Relaxed structures: amorphous Ge20As5Se45Te30

A learned potential made each cell by melting and quenching, and DFT then relaxed it at 0 K.

A cell of the glass, with its volume free (As4Ge20Se45Te30), relaxed in r2SCAN+rVV10:
99
Lattice="14.8719 0 0 0 14.8719 0 0 0 14.8719" pbc="T T T"
Te 6.97 2.194 0.222
Se 14.17 12.792 0.296
Se 11.421 3.308 0.446
Te 1.314 5.711 0.645
Ge 10.525 8.092 0.61
Se 2.807 12.934 0.611
Te 5.84 6.427 0.77
Se 4.862 10.079 0.882
Te 2.746 0.615 0.961
Ge 5.1 12.443 0.962
Ge 7.375 14.585 1.01
Te 11.945 10.05 1.486
Te 9.964 14.54 1.507
Se 13.448 1.066 1.944
Te 4.007 4.26 2.115
Se 8.196 3.201 2.207
Se 0.95 9.616 2.184
Se 9.544 6.716 2.263
Ge 13.873 13.659 2.48
Ge 1.379 7.286 2.72
Ge 3.3 9.76 2.7
Ge 7.206 7.17 2.809
Se 6.053 13.67 2.775
Ge 6.228 3.798 3.412
Se 7.401 9.482 3.629
Se 12.021 12.696 3.616
Se 3.555 7.603 3.653
Te 2.37 2.491 3.834
Se 0.866 13.271 3.895
Se 14.755 6.224 4.205
Se 3.925 11.441 4.272
Se 6.911 5.725 4.697
Se 5.74 1.954 4.914
Se 12.168 9.005 5.119
Te 5.648 9.931 5.433
Se 8.475 13.214 5.535
Se 11.009 1.044 5.643
Ge 12.352 13.948 5.604
Ge 14.268 8.033 5.654
Se 1.116 9.672 5.799
Te 14.856 14.748 5.771
Te 3.515 3.502 6.123
Se 10.234 5.865 6.165
Te 7.757 2.274 6.506
Te 8.836 9.273 6.621
As 12.564 2.512 6.817
Ge 11.578 7.655 6.998
Ge 9.553 11.759 7.051
Se 11.873 12.311 7.245
Ge 7.582 14.645 7.246
Se 5.369 13.791 7.439
Te 1.418 4.898 7.518
Se 13.732 6.941 7.714
Te 10.746 4.07 7.899
As 1.439 9.34 8.146
Se 3.35 10.882 8.057
Se 14.301 10.677 8.456
Se 10.377 8.843 8.666
Te 12.234 1.105 9.013
Se 4.907 3.188 9.108
Te 0.819 13.548 9.092
Se 4.301 6.878 9.193
Se 8.866 14.642 9.23
Te 1.631 1.295 9.386
Ge 3.09 4.802 9.452
Ge 9.29 12.298 9.458
Se 7.944 5.965 9.746
Te 4.79 14.83 9.774
As 6.456 9.707 9.973
As 4.027 10.323 10.28
Te 14.182 2.22 10.595
Te 13.033 10.293 10.804
Se 11.274 12.438 10.778
Ge 5.921 6.521 10.881
Te 14.553 5.451 11.031
Se 7.607 11.521 11.009
Se 7.951 2.415 11.193
Te 0.391 8.238 11.179
Ge 5.619 2.951 11.385
Se 11.2 4.346 11.469
Ge 8.815 4.596 11.466
Se 2.017 4.685 11.62
Te 1.37 12.476 11.555
Te 4.209 12.67 11.552
Se 6.216 8.534 12.087
Se 4.529 1.301 12.564
Se 5.247 4.985 12.559
Se 12.251 0.347 12.976
Te 1.333 1.283 13.575
Ge 10.877 5.021 13.734
Se 8.543 5.425 13.689
Te 0.625 9.148 13.75
Se 9.307 9.205 13.769
Te 11.246 10.961 13.776
Te 10.204 1.362 14.181
Se 6.708 13.05 14.18
Te 2.891 7.625 14.36
Se 12.278 6.716 14.544
Ge 14.014 0.292 14.616

A cell of the glass, with its volume free (As6Ge20Se45Te30), relaxed in r2SCAN+rVV10:
101
Lattice="14.8093 0 0 0 14.8093 0 0 0 14.8093" pbc="T T T"
Se 8.276 11.606 0.381
Ge 12.707 3.317 0.545
Se 5.528 9.031 0.98
Se 0.804 13.197 0.978
Te 2.003 2.149 1.182
Ge 14.757 0.576 1.304
Se 3.446 5.718 1.253
Se 11.113 13.89 1.292
Te 6.33 2.792 1.395
Se 4.557 12.708 1.393
Ge 3.728 10.471 1.467
Se 14.388 4.485 1.797
Se 10.781 2.938 1.902
Te 12.545 6.245 2.347
Te 13.464 9.466 2.261
Ge 9.177 12.85 2.254
Ge 5.006 7.186 2.366
Ge 11.483 0.868 2.825
Se 7.238 6.46 2.786
Te 14.803 11.92 3.045
Se 7.322 14.161 2.993
Se 13.767 0.846 3.48
Se 7.718 3.337 3.465
Te 2.331 9.625 3.489
As 2.185 1.376 3.68
Se 4.532 1.044 3.798
Te 10.431 11.251 3.891
Ge 8.22 1.156 4.307
Se 4.032 7.801 4.392
Se 10.102 7.626 4.701
Ge 7.722 7.728 4.762
Se 10.453 0.64 4.95
Se 6.737 9.881 4.922
Te 13.587 9.411 5.01
Te 1.843 3.585 5.132
Se 3.833 12.525 5.247
Se 12.38 4.496 5.259
Te 0.551 7.262 5.301
Se 4.237 4.32 5.501
Ge 8.666 10.985 5.764
Ge 4.883 2.037 5.95
Te 9.998 5.258 5.887
Se 7.667 13.065 6.38
Se 7.129 1.402 6.477
As 2.166 11.386 6.542
Te 6.918 6.199 6.678
Se 0.684 13.251 6.742
Te 13.916 5.691 6.957
Se 3.385 0.872 7.397
Se 9.774 9.964 7.618
Te 4.568 11.955 7.615
Te 13.647 1.745 7.935
Se 10.068 2.638 7.93
Te 12.329 14.213 8.45
Ge 7.048 7.892 8.808
Te 8.456 13.402 8.806
Te 6.289 3.646 8.906
Se 14.081 10.722 8.934
Se 4.597 8.513 8.998
As 14.661 13.069 9.048
Se 11.077 6.296 9.145
Te 8.031 10.715 9.333
Se 2.834 5.024 9.412
Ge 11.145 3.999 9.577
As 4.17 0.952 9.689
As 8.398 2.192 9.667
Te 3.391 13.232 10.042
Se 13.312 3.079 10.066
Se 14.722 7.257 10.148
Ge 4.256 6.66 10.335
Se 2.042 1.58 10.704
Te 6.746 5.724 10.68
Se 11.503 9.302 10.786
Se 2.164 10.311 10.958
Ge 12.337 6.989 11.173
Se 9.54 3.537 11.319
As 14.494 10.296 11.295
Ge 2.551 3.746 11.407
Te 10.406 0.132 11.752
Te 11.169 12.304 12.064
Te 9.507 8.484 12.187
Ge 0.755 6.66 12.253
Te 13.93 12.721 12.329
Se 3.232 7.391 12.493
Se 2.726 13.659 12.715
Se 4.482 3.599 12.796
Se 0.708 4.355 12.75
Se 5.481 10.842 12.811
Ge 3.127 11.354 12.883
Te 6.205 14.782 13.181
Se 12.003 4.716 13.524
Ge 4.432 5.724 13.908
Te 8.749 0.619 13.976
Te 6.888 6.55 14.072
Se 14.626 7.769 14.125
Te 7.847 3.82 14.172
Se 13.379 1.28 14.3
Ge 6.159 12.484 14.44
Ge 12.459 6.781 14.599
Te 10.624 8.638 14.679
Se 2.02 10.243 14.651

A cell of the glass, with its volume free (As4Ge20Se45Te30), relaxed in r2SCAN+rVV10:
99
Lattice="14.8542 0 0 0 14.8542 0 0 0 14.8542" pbc="T T T"
Se 11.057 8.68 0.284
Te 0.321 9.315 0.276
Se 0.671 11.809 0.251
Ge 8.939 3.958 0.644
Se 12.646 2.884 0.693
Ge 7.793 0.403 0.943
Ge 8.681 12.249 0.851
Se 1.531 2.83 1.406
Se 7.6 5.763 1.38
Se 13.264 0.709 1.565
Te 12.351 6.805 1.588
Te 4.149 5.525 1.799
Se 6.406 9.371 1.778
Se 9.697 14.193 1.882
Te 2.186 9.055 2.4
Se 6.296 1.386 2.532
As 8.512 10.346 2.477
Te 14.392 12.556 2.494
Te 12.098 11.106 2.551
Se 9.916 3.168 2.68
Te 1.786 6.416 2.919
Ge 0.057 1.754 2.963
Se 3.977 12.445 3.012
Ge 5.518 10.7 3.525
Te 13.024 8.677 3.571
Se 1.817 0.373 3.821
Ge 7.99 2.406 3.848
Se 7.546 11.684 4.281
Se 13.559 3.112 4.418
Te 4.956 13.955 4.776
Te 10.351 8.017 5.082
Se 4.507 9.208 5.067
Te 6.719 4.25 5.188
Se 9.008 0.805 5.287
Se 1.013 10.823 5.255
Se 2.37 3.56 5.715
Ge 0.109 4.124 6.083
Se 14.754 6.528 6.056
Te 1.708 1.057 6.252
Ge 3.133 10.722 6.305
Te 0.096 12.97 6.273
Te 7.88 7.51 6.468
Te 5.449 2.246 6.595
Se 11.425 4.789 7.009
Se 4.103 12.764 6.95
Se 11.678 8.769 7.123
Te 11.8 0.691 7.345
Ge 7.751 1.215 7.268
Ge 12.793 6.699 7.438
Te 7.566 10.05 7.535
Se 14.745 3.223 8.29
Te 7.531 13.786 8.377
Se 3.294 9.744 8.46
Se 8.766 2.862 8.634
Te 13.659 12.056 8.645
Ge 12.664 4.156 8.972
Te 0.933 9.02 9.071
Te 13.772 14.75 9.083
Se 5.345 7.266 9.347
Ge 10.45 1.383 9.444
Se 4.086 3.946 9.516
As 6.621 5.259 9.611
Te 9.189 6.714 9.636
As 5.114 14.717 9.637
Ge 7.334 8.597 9.669
Se 13.218 6.341 9.766
Se 2.547 0.721 10.244
Te 2.223 5.436 10.517
Se 11.751 2.914 10.762
Se 5.26 12.675 10.856
Se 1.33 12.401 11.04
Te 9.645 14.34 11.077
Te 11.93 11.486 11.164
Se 6.362 1.172 11.269
Ge 5.157 3.139 11.538
As 1.201 10.033 11.466
Se 10.37 7.846 11.679
Se 6.671 4.882 11.999
Te 4.448 9.077 12.012
Te 13.565 9.429 12.081
Te 7.213 9.539 12.107
Ge 3.352 12.699 12.312
Ge 2.204 1.175 12.457
Se 14.794 1.7 12.73
Te 11.349 0.155 13.143
Ge 2.527 5.234 13.09
Se 3.602 3.044 13.443
Ge 12.135 12.498 13.704
Ge 9.77 7.13 13.847
Se 0.273 5.483 13.875
Se 9.833 11.334 13.86
Se 3.179 14.468 13.921
Se 10.586 4.894 14.033
Te 3.976 10.868 14.027
Se 8.134 2.145 14.18
Se 7.442 7.22 14.277
Se 3.974 6.65 14.377
Ge 14.776 3.212 14.571
Se 6.725 13.389 14.841

A cell of the glass, with its volume free (As6Ge20Se45Te30), relaxed in r2SCAN+rVV10:
101
Lattice="14.8144 0 0 0 14.8144 0 0 0 14.8144" pbc="T T T"
Ge 14.069 13.183 0.177
Se 13.045 11.06 0.376
Te 0.722 6.399 0.514
Ge 2.173 0.373 0.89
Se 12.68 0.028 1.174
Se 12.82 3.838 1.164
Se 3.829 4.022 1.187
As 9.15 6.032 1.282
Se 6.727 6.1 1.286
Se 1.319 12.992 1.298
Se 8.888 9.56 1.876
Se 12.104 7.817 2.05
Ge 1.758 4.681 2.171
Te 4.37 11.288 2.305
Ge 14.408 7.606 2.512
Te 8.426 13.593 2.651
Se 0.404 2.82 2.938
Te 5.523 0.003 3.025
Se 0.674 9.67 3.04
Te 11.137 12.674 3.095
Te 2.557 1.485 3.243
Te 3.181 8.989 3.198
Se 9.167 5.324 3.644
Ge 6.918 6.107 3.659
Te 10.661 2.111 3.78
Ge 9.948 10.395 3.826
Se 14.444 6.196 4.431
Te 2.165 5.885 4.457
Ge 8.76 0.513 4.599
Se 6.652 1.681 4.584
Te 11.65 8.605 4.573
Se 6.508 8.208 4.696
Te 4.667 12.719 4.727
Se 5.312 4.857 4.918
Te 12.792 0.87 5.027
Te 14.36 12.357 5.009
Te 8.109 11.426 5.385
As 11.96 13.239 5.668
Ge 5.324 6.865 6.314
Se 9.109 14.258 6.73
Se 8.565 3.338 6.954
Se 11.862 5.498 7.038
Se 3.291 7.843 6.97
Te 14.496 10.538 7.071
Te 11.301 10.288 7.221
Se 0.53 1.008 7.283
Te 4.662 10.124 7.349
Ge 13.152 2.593 7.364
Se 8.789 7.08 7.507
Se 8.627 10.221 7.552
Se 4.277 1.155 7.849
Ge 9.326 1.395 8.108
Ge 9.761 5.032 8.065
Se 0.114 7.046 8.071
Se 6.134 12.573 8.09
Se 2.299 12.562 8.527
Te 6.542 6.693 8.588
Ge 2.241 1.934 8.755
Se 2.7 4.256 8.753
Ge 12.67 6.917 8.788
Ge 4.335 13.803 8.894
Se 11.522 1.68 9.021
Te 13.177 12.705 9.034
Ge 0.596 14.124 9.105
Se 11.668 8.975 9.383
Ge 0.761 5.356 9.632
Se 7.697 1.51 9.872
As 4.741 10.231 10.072
Se 13.926 3.726 10.205
Se 9.961 4.717 10.43
Te 11.104 13.928 10.62
Se 1.46 0.86 10.738
Ge 12.213 5.415 10.703
Se 4.158 8.016 10.744
Te 7.324 10.206 10.727
As 1.835 8.677 10.812
As 7.351 14.124 10.843
Se 4.933 14.043 11.203
Se 1.169 6.501 11.646
Te 4.739 2.408 11.878
Se 10.757 11.657 11.9
Se 13.834 9.235 12.091
Te 7.499 8.154 12.471
Te 5.735 4.861 12.558
Se 14.273 13.295 12.633
Ge 12.986 11.269 12.78
Se 12.066 2.176 12.852
Se 12.245 6.16 12.953
Te 1.625 9.725 13.241
Te 7.768 0.11 13.403
Se 4.132 10.611 13.37
Ge 11.47 4.151 14.025
Se 0.954 1.736 14.14
Te 3.698 5.876 14.131
As 5.592 1.515 14.18
Te 7.043 12.004 14.252
Te 5.956 9.28 14.594
Se 4.13 14.411 14.561
Se 9.181 4.059 14.651
Ge 13.469 1.89 14.783
Te 9.659 11.15 14.773

A cell of the glass, with its volume free (As4Ge20Se45Te30), relaxed in r2SCAN+rVV10:
99
Lattice="14.7401 0 0 0 14.7401 0 0 0 14.7401" pbc="T T T"
Te 14.414 5.626 0.07
Te 10.357 12.473 0.068
Te 13.049 11.678 0.208
Te 4.482 4.075 0.319
Te 11.973 4.449 0.419
Te 13.585 8.357 0.489
Se 8.261 2.546 1.128
Se 0.156 1.664 1.239
Te 9.87 7.415 1.256
Te 7.93 9.373 1.567
As 0.898 9.684 1.729
Se 5.047 0.376 1.757
Ge 5.983 2.529 1.821
Se 2.209 7.68 1.794
Se 11.343 0.83 2.083
Ge 12.858 2.642 2.072
Te 7.207 13.718 2.212
Se 1.954 13.386 2.266
Se 4.535 10.684 2.541
Te 9.602 11.352 2.466
Se 2.614 4.46 2.667
Se 13.057 11.532 2.852
Ge 9.422 1.826 3.114
Ge 1.036 2.73 3.172
Ge 3.784 8.567 3.326
Se 5.364 6.795 3.357
Te 8.885 6.017 3.483
Ge 0.165 12.774 3.726
Se 12.578 7.023 3.795
Ge 3.226 12.187 3.904
Se 13.775 3.651 4.042
Se 6.075 3.289 4.083
Se 8.244 0.075 4.26
Ge 3.77 3.447 4.508
Te 10.197 3.802 4.692
Se 2.314 1.574 4.835
Te 0.186 7.315 4.764
Te 13.979 0.026 4.998
Te 10.98 8.611 5.12
Se 1.423 11.259 5.141
Se 7.064 10.254 5.23
Te 4.603 13.767 5.484
Ge 4.677 6.701 5.642
Se 3.17 8.557 5.63
Se 3.544 4.772 6.434
Te 12.897 10.146 6.411
Se 10.828 1.591 6.546
Ge 6.105 11.992 6.583
Te 12.659 12.91 6.736
Se 6.528 6.79 7.109
Te 13.75 4.139 7.332
Ge 6.756 9.126 7.315
As 9.427 11.296 7.309
Se 7.289 2.562 7.383
Te 14.563 6.861 7.426
Se 7.883 13.159 7.665
Se 9.887 5.24 8.032
Ge 9.581 2.84 8.053
Se 5.024 10.551 8.171
Se 4.108 1.723 8.389
Se 8.65 9.448 8.666
Se 0.66 10 8.686
Se 12.835 0.538 9.091
Se 3.681 7.63 9.111
Te 1.684 13.212 9.106
Te 11.215 11.642 9.243
Se 11.889 7.933 9.648
Te 6.346 1.962 9.705
Se 13.371 4.268 9.838
Ge 11.416 5.604 9.797
Ge 2.854 0.602 10.064
Ge 2.037 9.023 10.206
Te 3.664 5.392 10.286
Se 9.488 2.293 10.389
Se 7.401 6.72 10.595
Ge 11.088 0.541 10.724
Se 1.227 2.142 10.982
Ge 14.204 0.544 11.055
Te 9.756 13.064 11.161
Te 6.331 13.739 11.318
Se 3.241 10.723 11.423
Se 0.567 13.182 11.401
As 5.343 9.596 11.624
Se 1.076 7.49 11.846
Te 13.149 10.611 11.822
Ge 5.505 6.162 11.92
Se 4.205 0.362 12.034
Se 10.671 5.216 12.038
As 12.022 8.2 12.025
Ge 8.934 6.783 12.413
Se 12.486 1.03 12.635
Se 9.827 8.974 12.723
Te 6.46 4.007 13.038
Ge 0.254 9.271 13.123
Te 7.865 0.318 13.156
Te 6.372 11.497 13.156
Se 4.884 7.941 13.371
Se 1.718 10.651 14.387
Se 8.134 5.849 14.468

A cell of the glass, with its volume free (As6Ge20Se45Te30), relaxed in r2SCAN+rVV10:
101
Lattice="14.769 0 0 0 14.769 0 0 0 14.769" pbc="T T T"
Se 8.761 0.277 0.617
Se 7.34 9.704 0.841
Se 11.306 10.306 0.813
Te 13.943 4.457 0.945
Ge 0.746 9.459 1.015
Te 14.079 1.693 1.066
Se 3.058 9.47 1.086
As 10.916 1.393 1.324
Se 9.936 6.645 1.288
Se 14.614 11.621 1.537
Ge 9.493 8.956 1.571
As 2.103 0.179 2.283
Se 9.978 3.401 2.349
Se 5.64 13.192 2.319
Te 2.512 2.893 2.435
Te 6.399 6.615 2.608
Se 14.206 8.161 2.562
Ge 12.992 10.216 2.557
Ge 7.844 14.112 2.576
Te 3.69 6.314 2.79
Te 5.254 2.415 2.957
Ge 4.313 0.038 3.449
Se 8.996 12.231 3.417
Se 11.405 0.39 3.502
Se 9.434 9.05 3.95
Ge 9.788 1.968 4.199
Se 0.657 14.664 4.168
Se 7.641 0.914 4.4
Se 2.389 11.317 4.439
Se 13.494 3.299 4.478
As 10.005 6.758 4.516
Se 12.55 11.164 4.679
Te 6.92 4.885 4.877
Te 6.392 9.879 4.976
Se 1.318 5.837 5.106
Se 12.246 7.118 5.245
As 7.424 12.284 5.285
Te 3.857 5.032 5.452
Ge 2.13 13.385 5.55
Se 4.285 14.397 5.774
Se 9.996 3.146 6.235
Ge 0.23 4.045 6.167
Ge 12.238 9.323 6.172
Te 3.978 10.294 6.17
Ge 12.319 2.717 6.457
Te 8.321 6.7 6.568
Se 9.469 12.257 6.662
Te 2.034 2.376 6.947
Te 5.855 2.784 7.044
Te 12.722 0.228 7.099
Se 14.194 9.547 7.523
Te 4.506 6.638 7.717
Se 2.252 7.752 7.74
Te 10.142 9.448 7.766
Se 1.325 13.194 7.78
Se 13.353 4.264 7.932
Ge 0.382 0.611 7.98
Te 8.482 0.443 8.441
Se 6.413 12.113 8.717
Se 11.242 7.432 8.948
Se 6.648 4.118 9.043
As 8.758 12.648 8.969
Te 6.429 9.652 9.401
Ge 13.188 8.679 9.519
Se 4.624 0.956 10
Se 10.109 3.9 9.958
Ge 1.882 7.647 10.091
Se 0.305 0.957 10.343
As 12.856 1.878 10.325
Se 2.094 9.964 10.374
Se 14.437 6.887 10.502
Ge 5.098 3.2 10.626
Se 2.94 4.157 10.831
Te 8.964 1.633 10.94
Te 12.319 10.65 11.03
Te 14.459 12.341 11.416
Se 2.88 13.025 11.518
Te 3.682 6.514 11.577
Se 13.577 3.619 11.824
Ge 11.384 4.448 11.905
Se 7.835 13.622 11.933
Te 5.31 9.922 11.955
Ge 4.095 0.123 12.171
Te 11.655 0.381 12.246
Se 9.431 10.012 12.358
Se 11.479 6.758 12.478
Ge 1.17 10.472 12.536
Te 6.447 3.129 12.853
Se 7.488 6.743 12.875
Ge 7.438 9.109 13.287
Te 9.415 12.286 13.514
Se 2.489 1.27 13.564
Se 14.748 8.759 13.615
Se 9.989 3.75 13.734
Te 6.006 13.98 13.723
Te 13.968 14.554 13.667
Ge 9.599 6.124 13.775
Te 3.047 11.527 14.023
Te 1.226 5.318 14.06
Se 4.939 4.601 14.295
Ge 2.921 3.397 14.551
